Relaxed structures from a DFT study of Re on W's site beside O on Se's site in free-standing monolayer 2H-WSe2

They can include metastable forms and reference structures, such as a clean host or a free molecule. Learned potentials proposed many of the starting structures, and made any amorphous part.

A slab (OReSe71W35, charge -1, net moment 2 μB), relaxed in HSE06:
108
Lattice="19.7233 0 0 -9.8616 17.0809 0 0 0 19" pbc="T T F"
Se -0.021 1.989 7.689
Se 3.264 1.906 7.932
Se 16.431 1.915 7.91
Se -1.67 4.781 7.901
Se 1.656 4.762 7.91
Se 0 7.615 7.94
Se -4.896 16.104 7.904
Se 4.932 16.126 7.94
Se 8.245 16.101 7.934
Se 6.566 1.892 7.971
Se 9.859 1.898 7.98
Se 13.15 1.901 7.967
Se 4.933 4.743 7.96
Se 8.214 4.739 7.985
Se 11.499 4.744 7.983
Se 14.78 4.755 7.955
Se -3.296 7.606 7.961
Se 3.291 7.595 7.965
Se 6.573 7.587 7.984
Se 9.858 7.587 7.989
Se 13.144 7.593 7.981
Se -4.935 10.443 7.977
Se -1.642 10.446 7.967
Se 1.648 10.444 7.97
Se 4.934 10.434 7.979
Se 8.216 10.426 7.986
Se 11.51 10.43 7.986
Se -6.574 13.288 7.952
Se -3.284 13.282 7.977
Se 0.005 13.286 7.97
Se 3.292 13.284 7.974
Se 6.571 13.271 7.953
Se 9.865 13.253 7.956
Se -1.636 16.131 7.974
Se 1.648 16.132 7.97
Se -8.292 16.176 8.003
Re -0.117 0.276 9.485
W 1.513 2.836 9.511
W -1.564 2.85 9.5
W 9.87 -0.001 9.635
W 16.454 0.005 9.57
W 4.9 2.848 9.611
W 8.208 2.838 9.639
W 11.51 2.843 9.637
W 14.817 2.856 9.605
W -3.289 5.694 9.605
W -0.004 5.694 9.57
W 3.275 5.683 9.61
W 6.563 5.686 9.639
W 9.857 5.689 9.647
W 13.152 5.691 9.635
W -4.929 8.542 9.636
W -1.641 8.54 9.618
W 1.641 8.537 9.62
W 4.925 8.535 9.639
W 8.214 8.532 9.648
W 11.505 8.534 9.647
W -6.569 11.404 9.637
W -3.284 11.383 9.634
W 0.003 11.389 9.631
W 3.291 11.385 9.635
W 6.57 11.393 9.639
W 9.862 11.38 9.64
W -4.938 14.249 9.622
W -1.635 14.233 9.632
W 1.648 14.235 9.632
W 4.946 14.241 9.621
W 8.229 14.183 9.612
W 11.493 14.19 9.614
W -6.485 17.059 9.579
W -3.303 17.061 9.623
W 3.304 17.078 9.62
O -0.033 2.031 10.572
Se -8.344 16.262 11.123
Se 3.168 1.9 11.209
Se 16.534 1.91 11.217
Se -1.615 4.694 11.225
Se 1.598 4.684 11.228
Se 8.297 16.201 11.191
Se 6.536 1.888 11.28
Se 9.861 1.894 11.297
Se 13.185 1.898 11.277
Se 4.901 4.726 11.283
Se 8.205 4.734 11.301
Se 11.511 4.738 11.3
Se 14.814 4.737 11.279
Se -3.276 7.579 11.281
Se -0.002 7.565 11.265
Se 3.27 7.57 11.284
Se 6.562 7.581 11.303
Se 9.86 7.587 11.309
Se 13.156 7.587 11.3
Se -4.93 10.444 11.296
Se -1.639 10.431 11.289
Se 1.644 10.431 11.289
Se 4.929 10.436 11.299
Se 8.214 10.437 11.302
Se 11.513 10.441 11.3
Se -6.583 13.313 11.298
Se -3.293 13.29 11.283
Se 0.006 13.285 11.294
Se 3.301 13.293 11.286
Se 6.581 13.301 11.296
Se 9.864 13.286 11.293
Se -4.937 16.127 11.311
Se -1.647 16.134 11.288
Se 1.662 16.135 11.289
Se 4.976 16.153 11.265

A slab (OReSe71W35, charge -1), relaxed in HSE06:
108
Lattice="19.7233 0 0 -9.8616 17.0809 0 0 0 19" pbc="T T F"
Se 0.071 1.825 7.713
Se 8.12 16.059 7.795
Se 6.599 1.91 7.946
Se 13.164 1.896 7.941
Se 16.47 1.886 7.913
Se 3.346 1.958 7.882
Se -1.631 4.68 7.903
Se 1.67 4.74 7.88
Se 14.804 4.733 7.941
Se 4.966 4.77 7.934
Se -3.283 7.569 7.944
Se 0 7.579 7.923
Se 3.294 7.589 7.936
Se -1.654 10.43 7.943
Se 1.634 10.429 7.944
Se 4.924 10.431 7.949
Se -6.597 13.319 7.934
Se -3.3 13.289 7.95
Se -0.014 13.279 7.945
Se 3.264 13.269 7.938
Se 6.551 13.266 7.945
Se 9.857 13.306 7.932
Se -4.922 16.139 7.892
Se -1.647 16.136 7.945
Se 1.627 16.126 7.945
Se 4.886 16.11 7.914
Se 9.876 1.903 7.956
Se 11.519 4.747 7.962
Se 8.239 4.754 7.959
Se 6.589 7.604 7.957
Se 9.873 7.599 7.964
Se 13.155 7.592 7.958
Se -4.94 10.442 7.954
Se 8.219 10.446 7.951
Se 11.502 10.453 7.961
Se -8.301 16.242 7.984
Re 19.405 0.014 9.481
W -1.471 2.74 9.503
W 1.657 2.82 9.496
W 6.578 17.013 9.547
W 9.858 -0.001 9.61
W 3.363 0.092 9.553
W 11.529 2.842 9.615
W 14.827 2.833 9.589
W 4.944 2.875 9.59
W 8.234 2.854 9.615
W -3.259 5.649 9.589
W 0.012 5.652 9.554
W 3.287 5.682 9.582
W 6.592 5.707 9.613
W 9.877 5.7 9.623
W 13.171 5.689 9.615
W -4.922 8.533 9.612
W -1.639 8.522 9.596
W 1.641 8.522 9.594
W 4.927 8.537 9.611
W 11.515 8.548 9.621
W 8.228 8.555 9.621
W -6.58 11.42 9.608
W -3.293 11.385 9.606
W -0.012 11.378 9.604
W 3.276 11.378 9.606
W 6.567 11.378 9.61
W 9.848 11.415 9.609
W -1.651 14.238 9.605
W 1.631 14.225 9.605
W 4.902 14.227 9.593
W -8.245 14.279 9.58
W -4.954 14.266 9.592
W 8.194 14.281 9.579
W -3.302 17.075 9.596
W 3.28 17.075 9.596
O 0.093 1.85 10.459
Se -8.36 16.323 11.089
Se 3.255 1.94 11.225
Se 16.552 1.866 11.195
Se -1.577 4.618 11.209
Se 1.628 4.673 11.215
Se 0.002 7.54 11.238
Se 6.565 13.297 11.247
Se 9.854 13.343 11.248
Se 4.928 16.13 11.242
Se 6.571 1.902 11.258
Se 9.876 1.897 11.273
Se 13.191 1.889 11.261
Se 8.228 4.749 11.279
Se 11.528 4.741 11.276
Se 14.832 4.716 11.258
Se 4.933 4.758 11.259
Se -3.265 7.551 11.256
Se 3.276 7.566 11.258
Se 6.578 7.601 11.275
Se 9.873 7.602 11.282
Se 13.165 7.59 11.276
Se -4.937 10.447 11.266
Se -1.65 10.421 11.262
Se 1.631 10.418 11.26
Se 4.919 10.434 11.271
Se 8.219 10.459 11.278
Se 11.503 10.467 11.267
Se -6.608 13.346 11.255
Se -3.31 13.298 11.254
Se -0.014 13.278 11.265
Se 3.274 13.277 11.266
Se -1.659 16.137 11.264
Se 1.64 16.126 11.264
Se -4.96 16.158 11.266
Se 8.166 16.151 11.287

A slab (OReSe71W35, charge -1), relaxed in HSE06:
108
Lattice="19.7233 0 0 -9.8616 17.0809 0 0 0 19" pbc="T T F"
Se -0.032 1.994 7.688
Se 3.251 1.9 7.934
Se 16.426 1.918 7.905
Se -1.674 4.789 7.897
Se 1.653 4.767 7.903
Se -0.001 7.618 7.937
Se -6.569 13.285 7.947
Se -4.893 16.1 7.898
Se 4.938 16.131 7.939
Se 8.262 16.111 7.94
Se 6.56 1.892 7.968
Se 9.856 1.899 7.976
Se 13.148 1.903 7.964
Se 4.928 4.741 7.957
Se 8.21 4.74 7.983
Se 11.496 4.746 7.98
Se 14.777 4.758 7.952
Se -3.298 7.61 7.958
Se 3.29 7.596 7.962
Se 6.571 7.587 7.981
Se 9.856 7.588 7.986
Se 13.142 7.595 7.979
Se -4.934 10.444 7.975
Se -1.642 10.448 7.965
Se 1.649 10.447 7.967
Se 4.934 10.436 7.976
Se 8.215 10.428 7.984
Se 11.509 10.431 7.985
Se -3.282 13.281 7.975
Se 0.007 13.288 7.968
Se 3.294 13.287 7.971
Se 6.573 13.275 7.951
Se 9.865 13.254 7.954
Se -1.635 16.132 7.971
Se 1.649 16.134 7.967
Se -8.287 16.166 7.999
Re -0.093 0.291 9.481
W 1.49 2.843 9.506
W -1.574 2.856 9.495
W 9.87 0.001 9.632
W 13.168 0 9.616
W 16.461 0.013 9.567
W 4.893 2.845 9.607
W 8.203 2.837 9.635
W 11.507 2.845 9.634
W 14.814 2.859 9.602
W -0.005 5.697 9.566
W 3.271 5.683 9.606
W 6.559 5.686 9.635
W 9.854 5.69 9.644
W 13.149 5.693 9.633
W 16.431 5.699 9.602
W -4.931 8.543 9.634
W -1.643 8.543 9.616
W 1.64 8.54 9.617
W 4.924 8.537 9.636
W 8.212 8.533 9.646
W 11.503 8.535 9.645
W -6.568 11.404 9.636
W -3.283 11.383 9.631
W 0.004 11.391 9.628
W 3.292 11.388 9.632
W 6.57 11.395 9.637
W 9.861 11.381 9.638
W -4.936 14.247 9.619
W -1.634 14.234 9.63
W 1.649 14.238 9.629
W 4.949 14.245 9.618
W 8.23 14.186 9.61
W 11.499 14.182 9.611
W -6.48 17.045 9.577
W -3.305 17.06 9.62
O -0.048 2.04 10.57
Se -8.338 16.252 11.122
Se 3.156 1.897 11.201
Se 16.531 1.915 11.215
Se -1.62 4.701 11.221
Se 1.594 4.687 11.227
Se 8.311 16.211 11.18
Se 6.53 1.888 11.276
Se 9.858 1.895 11.294
Se 13.182 1.9 11.274
Se 4.896 4.724 11.279
Se 8.201 4.733 11.297
Se 11.508 4.739 11.297
Se 14.811 4.739 11.276
Se -3.277 7.582 11.279
Se -0.003 7.567 11.261
Se 3.268 7.571 11.281
Se 6.56 7.581 11.3
Se 9.857 7.587 11.306
Se 13.154 7.588 11.298
Se -4.929 10.444 11.294
Se -1.638 10.433 11.287
Se 1.645 10.433 11.286
Se 4.929 10.438 11.296
Se 8.213 10.438 11.299
Se 11.512 10.441 11.297
Se -6.578 13.311 11.299
Se -3.29 13.29 11.281
Se 0.007 13.287 11.292
Se 3.303 13.297 11.283
Se 6.582 13.304 11.294
Se 9.865 13.287 11.29
Se -4.934 16.123 11.312
Se -1.647 16.135 11.284
Se 1.664 16.138 11.286
Se 4.982 16.157 11.261

A slab (OReSe71W35, charge -2, net moment 1 μB), relaxed in r2SCAN+rVV10:
108
Lattice="19.7951 0 0 -9.8975 17.143 0 0 0 19" pbc="T T F"
Se 0 2.016 7.658
Se 3.276 1.924 7.916
Se 16.519 1.924 7.916
Se -1.667 4.803 7.914
Se 1.668 4.803 7.914
Se -6.588 13.311 7.935
Se 6.588 13.311 7.934
Se -4.977 16.185 7.95
Se 4.977 16.185 7.95
Se 6.581 1.906 7.971
Se 9.898 1.907 7.993
Se 13.214 1.906 7.971
Se 4.948 4.766 7.97
Se 8.247 4.756 7.998
Se 11.548 4.756 7.997
Se 14.848 4.766 7.97
Se -3.302 7.635 7.965
Se 3.302 7.635 7.965
Se 6.596 7.613 7.999
Se 9.898 7.606 7.999
Se 13.2 7.613 7.999
Se 0 7.655 7.951
Se 8.241 10.449 8.005
Se 11.555 10.449 8.005
Se -4.954 10.472 7.996
Se -1.651 10.491 7.98
Se 1.651 10.491 7.98
Se 4.954 10.472 7.996
Se -3.307 13.338 7.987
Se 0 13.342 7.975
Se 3.307 13.338 7.986
Se 9.898 13.267 7.975
Se -8.346 16.148 7.99
Se 8.346 16.148 7.99
Se -1.66 16.195 7.982
Se 1.66 16.195 7.982
Re 0 0.358 9.466
W -1.519 2.854 9.506
W 1.52 2.854 9.506
W 3.251 0.013 9.574
W 6.563 0.006 9.628
W 9.898 0 9.644
W 13.232 0.006 9.628
W 16.544 0.013 9.574
W 8.226 2.845 9.649
W 11.57 2.845 9.649
W 4.91 2.854 9.617
W 14.886 2.854 9.616
W -3.29 5.727 9.619
W 0 5.726 9.578
W 3.29 5.727 9.619
W -1.654 8.574 9.632
W 1.654 8.574 9.632
W -3.3 11.43 9.647
W 0 11.445 9.642
W 3.301 11.43 9.647
W 8.231 14.17 9.627
W 11.564 14.17 9.627
W -4.988 14.283 9.63
W -1.647 14.288 9.641
W 1.648 14.288 9.641
W 4.989 14.283 9.63
W 6.586 5.703 9.652
W 9.898 5.709 9.663
W 13.209 5.703 9.651
W 8.249 8.545 9.665
W 11.546 8.545 9.665
W -4.932 8.56 9.653
W 4.932 8.56 9.653
W 9.898 11.4 9.66
W -6.59 11.455 9.655
W 6.591 11.455 9.655
O 0 2.07 10.63
Se -8.396 16.256 11.138
Se 8.396 16.256 11.138
Se 3.167 1.915 11.225
Se 16.628 1.915 11.225
Se -1.609 4.711 11.233
Se 1.609 4.711 11.233
Se 6.547 1.9 11.295
Se 9.898 1.9 11.304
Se 13.249 1.9 11.294
Se 4.912 4.744 11.292
Se 8.236 4.746 11.315
Se 11.56 4.746 11.315
Se 14.883 4.744 11.292
Se -3.278 7.606 11.307
Se 0 7.601 11.277
Se 3.278 7.606 11.307
Se 6.582 7.605 11.318
Se 9.898 7.604 11.333
Se 13.213 7.604 11.318
Se -4.946 10.475 11.31
Se -1.646 10.478 11.302
Se 1.646 10.478 11.302
Se 4.946 10.475 11.31
Se 8.235 10.461 11.317
Se 11.56 10.46 11.318
Se -6.593 13.344 11.342
Se 0 13.344 11.309
Se 6.593 13.344 11.342
Se 9.898 13.304 11.306
Se -3.315 13.351 11.293
Se 3.316 13.351 11.293
Se -5.023 16.214 11.269
Se -1.674 16.2 11.294
Se 1.674 16.2 11.294
Se 5.024 16.214 11.269

A slab (OReSe71W35, charge -2, net moment 1 μB), relaxed in r2SCAN+rVV10:
108
Lattice="19.7951 0 0 -9.8975 17.143 0 0 0 19" pbc="T T F"
Se -0.002 2.019 7.658
Se 3.274 1.928 7.916
Se 16.517 1.927 7.917
Se -1.669 4.806 7.914
Se 1.666 4.806 7.915
Se -6.591 13.314 7.936
Se 6.586 13.314 7.935
Se 6.58 1.91 7.972
Se 9.896 1.91 7.994
Se 13.212 1.909 7.972
Se 4.946 4.769 7.971
Se 8.245 4.759 7.999
Se 11.546 4.759 7.999
Se 14.846 4.769 7.971
Se -3.304 7.638 7.966
Se 3.3 7.638 7.966
Se 6.593 7.616 8
Se 9.896 7.609 8
Se 13.198 7.616 8
Se -0.002 7.659 7.952
Se -4.956 10.475 7.997
Se -1.653 10.494 7.981
Se 1.649 10.494 7.981
Se 4.952 10.475 7.997
Se 8.238 10.452 8.006
Se 11.553 10.452 8.006
Se -3.309 13.341 7.988
Se -0.002 13.345 7.976
Se 3.305 13.341 7.988
Se 9.896 13.268 7.974
Se 8.342 16.15 7.989
Se -8.349 16.152 7.99
Se -4.979 16.188 7.95
Se -1.662 16.199 7.984
Se 1.657 16.198 7.983
Se 4.974 16.188 7.95
Re -0.005 0.36 9.466
W -1.521 2.857 9.506
W 1.518 2.857 9.507
W 3.249 0.016 9.574
W 6.561 0.01 9.629
W 9.895 0.003 9.645
W 13.229 0.009 9.628
W 16.542 0.015 9.574
W 4.908 2.857 9.617
W 14.884 2.857 9.617
W -3.292 5.73 9.62
W -0.002 5.73 9.579
W 3.288 5.73 9.62
W -1.656 8.578 9.633
W 1.652 8.578 9.633
W -3.303 11.433 9.648
W -0.002 11.448 9.644
W 3.299 11.433 9.648
W 8.23 14.172 9.627
W 11.56 14.173 9.627
W -4.991 14.286 9.631
W -1.649 14.291 9.642
W 1.645 14.291 9.642
W 4.986 14.286 9.631
W 8.224 2.848 9.65
W 11.567 2.848 9.65
W 6.584 5.706 9.653
W 9.895 5.712 9.664
W 13.207 5.706 9.653
W 8.247 8.548 9.666
W 11.544 8.548 9.666
W -4.934 8.563 9.654
W 4.93 8.563 9.654
W 9.896 11.402 9.66
W -6.593 11.457 9.656
W 6.588 11.458 9.656
O -0.002 2.073 10.628
Se -8.399 16.261 11.137
Se 8.393 16.258 11.138
Se 3.165 1.918 11.226
Se 16.627 1.918 11.225
Se -1.611 4.714 11.234
Se 1.607 4.714 11.234
Se 6.544 1.903 11.296
Se 9.896 1.903 11.305
Se 13.247 1.903 11.295
Se 4.91 4.747 11.293
Se 8.234 4.749 11.316
Se 11.558 4.749 11.316
Se 14.881 4.746 11.293
Se -3.28 7.609 11.308
Se -0.002 7.605 11.278
Se 3.276 7.609 11.308
Se 6.58 7.608 11.319
Se 9.896 7.607 11.334
Se 13.211 7.607 11.319
Se -4.948 10.478 11.311
Se -1.648 10.481 11.303
Se 1.644 10.481 11.303
Se 4.944 10.478 11.311
Se 8.233 10.464 11.318
Se 11.558 10.463 11.318
Se -6.596 13.347 11.342
Se -0.002 13.347 11.31
Se 6.591 13.348 11.342
Se 9.896 13.307 11.307
Se -3.318 13.354 11.294
Se 3.314 13.354 11.294
Se -5.026 16.217 11.269
Se -1.676 16.203 11.295
Se 1.672 16.203 11.295
Se 5.022 16.217 11.269

A slab (OReSe71W35, charge -2, net moment 1 μB), relaxed in r2SCAN+rVV10:
108
Lattice="19.7951 0 0 -9.8975 17.143 0 0 0 19" pbc="T T F"
Se -0.064 1.881 7.694
Se -8.155 16.116 7.802
Se 3.273 1.903 7.919
Se 16.455 1.953 7.896
Se 1.645 4.721 7.911
Se -1.673 4.768 7.888
Se -0.001 7.616 7.939
Se 6.597 13.348 7.931
Se -4.911 16.176 7.934
Se 4.95 16.19 7.906
Se 6.586 1.905 7.957
Se 9.89 1.909 7.975
Se 13.181 1.912 7.961
Se 4.937 4.756 7.958
Se 8.238 4.764 7.982
Se 11.533 4.768 7.977
Se 14.819 4.78 7.954
Se -3.306 7.617 7.955
Se 3.293 7.607 7.956
Se 6.59 7.62 7.979
Se 9.888 7.626 7.985
Se 13.185 7.629 7.978
Se -4.944 10.469 7.971
Se -1.644 10.471 7.963
Se 1.654 10.471 7.959
Se 4.952 10.478 7.974
Se 8.244 10.486 7.979
Se 11.542 10.483 7.976
Se -6.581 13.317 7.96
Se -3.28 13.321 7.957
Se 0.01 13.329 7.961
Se 3.308 13.336 7.968
Se 9.899 13.353 7.961
Se -1.631 16.185 7.959
Se 1.659 16.193 7.964
Se 8.359 16.278 8.009
Re 0.344 0.1 9.483
W -1.643 2.844 9.507
W 1.476 2.774 9.507
W 16.437 0.071 9.566
W 4.915 2.846 9.605
W 8.227 2.85 9.634
W 11.542 2.862 9.635
W 14.845 2.872 9.607
W -3.289 5.701 9.602
W -0.012 5.68 9.568
W 3.273 5.689 9.607
W 6.576 5.709 9.635
W 9.891 5.718 9.645
W 13.184 5.723 9.635
W -4.944 8.566 9.633
W -1.649 8.556 9.614
W 1.645 8.558 9.615
W 4.932 8.563 9.633
W 8.237 8.58 9.643
W 11.54 8.58 9.644
W -6.591 11.426 9.633
W -3.291 11.423 9.628
W 0.01 11.423 9.624
W 3.297 11.426 9.627
W 9.898 11.449 9.632
W 6.596 11.461 9.63
W -8.219 14.342 9.595
W -4.929 14.278 9.611
W -1.639 14.28 9.624
W 1.653 14.286 9.624
W 4.973 14.311 9.612
W 8.224 14.285 9.603
W -6.623 17.083 9.559
W -3.285 17.139 9.613
W 0.005 17.14 9.629
W 3.33 17.133 9.614
O -0.085 1.911 10.504
Se 8.421 16.37 11.086
Se 3.179 1.886 11.209
Se 16.554 1.935 11.235
Se 1.588 4.648 11.226
Se -1.623 4.691 11.237
Se 6.555 1.896 11.28
Se 9.889 1.902 11.293
Se 13.211 1.903 11.28
Se 4.906 4.736 11.277
Se 8.228 4.756 11.298
Se 11.544 4.762 11.303
Se 14.855 4.764 11.278
Se -3.286 7.592 11.281
Se -0.002 7.571 11.258
Se 3.273 7.586 11.283
Se 6.579 7.617 11.299
Se 9.887 7.627 11.306
Se 13.197 7.625 11.3
Se -4.939 10.473 11.294
Se -1.64 10.459 11.283
Se 1.651 10.461 11.286
Se 4.948 10.482 11.289
Se 8.242 10.501 11.294
Se 11.542 10.497 11.3
Se -3.291 13.332 11.287
Se 0.009 13.329 11.289
Se 3.318 13.346 11.275
Se -6.596 13.353 11.27
Se 6.606 13.376 11.3
Se 9.903 13.392 11.261
Se -8.209 16.222 11.304
Se -4.956 16.199 11.254
Se -1.645 16.187 11.287
Se 1.672 16.195 11.282
Se 4.993 16.211 11.286

A slab (OReSe71W35, charge -2, net moment 3 μB), relaxed in r2SCAN+rVV10:
108
Lattice="19.7951 0 0 -9.8975 17.143 0 0 0 19" pbc="T T F"
Se -0.003 1.988 7.673
Se 3.295 1.922 7.917
Se 16.497 1.922 7.916
Se -1.669 4.78 7.92
Se 1.666 4.778 7.92
Se -6.593 13.32 7.949
Se 6.59 13.318 7.949
Se -4.945 16.177 7.937
Se 4.948 16.18 7.943
Se 6.591 1.905 7.973
Se 9.896 1.91 7.995
Se 13.202 1.905 7.974
Se 4.955 4.77 7.969
Se 8.248 4.762 7.995
Se 11.546 4.763 7.996
Se 14.838 4.771 7.969
Se -3.304 7.628 7.971
Se -0.001 7.643 7.953
Se 3.302 7.626 7.971
Se 6.598 7.622 7.996
Se 9.897 7.616 7.999
Se 13.195 7.622 7.996
Se -4.951 10.476 7.993
Se -1.651 10.484 7.98
Se 1.65 10.483 7.98
Se 4.95 10.475 7.993
Se 8.246 10.465 7.996
Se 11.548 10.466 7.997
Se -3.301 13.334 7.986
Se 0 13.335 7.978
Se 3.3 13.334 7.986
Se 9.897 13.311 7.978
Se -8.3 16.189 7.97
Se -1.652 16.192 7.983
Se 1.651 16.192 7.982
Se 8.296 16.179 7.962
Re -0.012 0.272 9.478
W -1.547 2.826 9.509
W 1.542 2.823 9.509
W 3.315 0.016 9.577
W 9.898 -0.001 9.645
W 16.494 0.017 9.576
W 4.921 2.859 9.616
W 8.228 2.854 9.649
W 11.564 2.854 9.649
W 14.873 2.86 9.616
W -3.293 5.713 9.619
W -0.001 5.712 9.58
W 3.29 5.711 9.619
W 6.592 5.713 9.65
W -1.654 8.57 9.632
W 1.652 8.569 9.632
W -3.297 11.429 9.646
W -0.001 11.434 9.643
W 3.297 11.429 9.647
W 8.227 14.237 9.62
W 11.566 14.24 9.621
W -4.974 14.29 9.63
W -1.645 14.286 9.642
W 1.645 14.286 9.642
W 4.974 14.287 9.63
W -3.324 17.138 9.629
W 3.322 17.139 9.629
W 9.896 5.713 9.661
W 13.203 5.714 9.65
W -4.94 8.567 9.651
W 4.938 8.567 9.651
W 8.249 8.563 9.661
W 11.544 8.563 9.661
W -6.595 11.446 9.651
W 6.595 11.443 9.651
W 9.896 11.42 9.652
O -0.004 2.019 10.594
Se 3.19 1.914 11.227
Se 16.603 1.915 11.228
Se -1.611 4.691 11.229
Se 1.609 4.689 11.229
Se -8.356 16.29 11.161
Se 8.353 16.283 11.168
Se 6.557 1.9 11.293
Se 9.896 1.905 11.304
Se 13.237 1.9 11.293
Se 4.921 4.748 11.291
Se 14.872 4.749 11.291
Se 8.237 4.754 11.315
Se 11.557 4.755 11.314
Se -3.283 7.6 11.3
Se -0.001 7.591 11.275
Se 3.281 7.599 11.3
Se 6.586 7.615 11.316
Se 9.897 7.615 11.327
Se 13.207 7.615 11.316
Se -4.947 10.479 11.309
Se -1.647 10.47 11.303
Se 1.646 10.47 11.303
Se 4.945 10.478 11.31
Se 8.243 10.478 11.316
Se 11.551 10.479 11.315
Se -3.312 13.346 11.295
Se 0 13.336 11.309
Se 3.311 13.346 11.296
Se 9.897 13.348 11.289
Se -6.603 13.352 11.321
Se 6.6 13.35 11.321
Se -4.992 16.204 11.286
Se -1.666 16.196 11.297
Se 1.666 16.196 11.298
Se 4.996 16.206 11.28

A slab (OReSe71W35, charge +1), relaxed in HSE06:
108
Lattice="19.7233 0 0 -9.8616 17.0809 0 0 0 19" pbc="T T F"
Se 0 1.889 7.71
Se 3.282 1.915 7.897
Se 6.572 1.908 7.945
Se 13.152 1.908 7.945
Se 16.441 1.915 7.897
Se -1.653 4.736 7.896
Se 1.653 4.736 7.896
Se 4.939 4.752 7.937
Se 14.785 4.752 7.937
Se -3.291 7.589 7.945
Se 0 7.598 7.924
Se 3.291 7.589 7.945
Se -6.578 13.29 7.943
Se 6.578 13.291 7.943
Se 9.862 13.286 7.935
Se -8.241 16.14 7.906
Se -4.926 16.133 7.923
Se 4.926 16.133 7.923
Se 8.242 16.14 7.906
Se 9.862 1.907 7.959
Se 8.22 4.75 7.962
Se 11.503 4.75 7.962
Se 6.578 7.596 7.961
Se 9.862 7.596 7.967
Se 13.145 7.596 7.961
Se -4.936 10.44 7.958
Se -1.646 10.441 7.951
Se 1.646 10.441 7.951
Se 4.936 10.44 7.958
Se 8.22 10.441 7.96
Se 11.504 10.441 7.961
Se -3.287 13.287 7.95
Se 0 13.29 7.953
Se 3.287 13.287 7.95
Se -1.643 16.139 7.952
Se 1.643 16.139 7.952
Re 0 0.117 9.481
W -1.54 2.79 9.496
W 1.54 2.79 9.496
W 3.264 0.011 9.558
W 6.559 0.009 9.603
W 9.862 0.008 9.616
W 13.165 0.009 9.603
W 16.459 0.011 9.558
W 4.905 2.853 9.592
W 8.21 2.85 9.619
W 11.513 2.85 9.619
W 14.819 2.853 9.592
W 0 5.672 9.558
W 3.278 5.671 9.59
W 6.569 5.694 9.618
W 9.862 5.697 9.628
W 13.155 5.694 9.618
W 16.445 5.671 9.59
W -4.928 8.537 9.618
W -1.64 8.53 9.602
W 1.64 8.53 9.602
W 4.928 8.537 9.618
W 8.218 8.546 9.627
W 11.506 8.546 9.627
W -6.581 11.401 9.617
W -3.29 11.39 9.615
W 0 11.388 9.612
W 3.29 11.39 9.615
W 6.581 11.401 9.617
W 9.862 11.403 9.617
W -4.94 14.248 9.602
W -1.647 14.24 9.613
W 1.647 14.24 9.613
W 4.94 14.248 9.602
W -8.231 14.266 9.589
W 8.231 14.266 9.589
O 0 1.902 10.523
Se 3.189 1.908 11.212
Se 16.534 1.908 11.212
Se -1.601 4.659 11.21
Se 1.601 4.659 11.21
Se 0 7.554 11.249
Se -8.289 16.229 11.191
Se 8.289 16.229 11.191
Se 6.542 1.904 11.266
Se 9.862 1.903 11.28
Se 13.182 1.904 11.266
Se 4.908 4.735 11.265
Se 8.21 4.745 11.285
Se 11.513 4.745 11.285
Se 14.815 4.735 11.266
Se -3.272 7.566 11.264
Se 3.273 7.566 11.264
Se 6.568 7.591 11.284
Se 9.862 7.596 11.29
Se 13.156 7.591 11.284
Se -4.932 10.443 11.277
Se -1.643 10.429 11.27
Se 1.643 10.429 11.27
Se 4.932 10.443 11.277
Se 8.219 10.453 11.284
Se 11.504 10.453 11.284
Se -6.59 13.319 11.264
Se -3.297 13.295 11.27
Se 0 13.289 11.274
Se 3.297 13.295 11.27
Se 6.591 13.319 11.264
Se 9.862 13.322 11.263
Se -1.655 16.142 11.27
Se 1.656 16.142 11.27
Se -4.966 16.154 11.251
Se 4.966 16.154 11.251
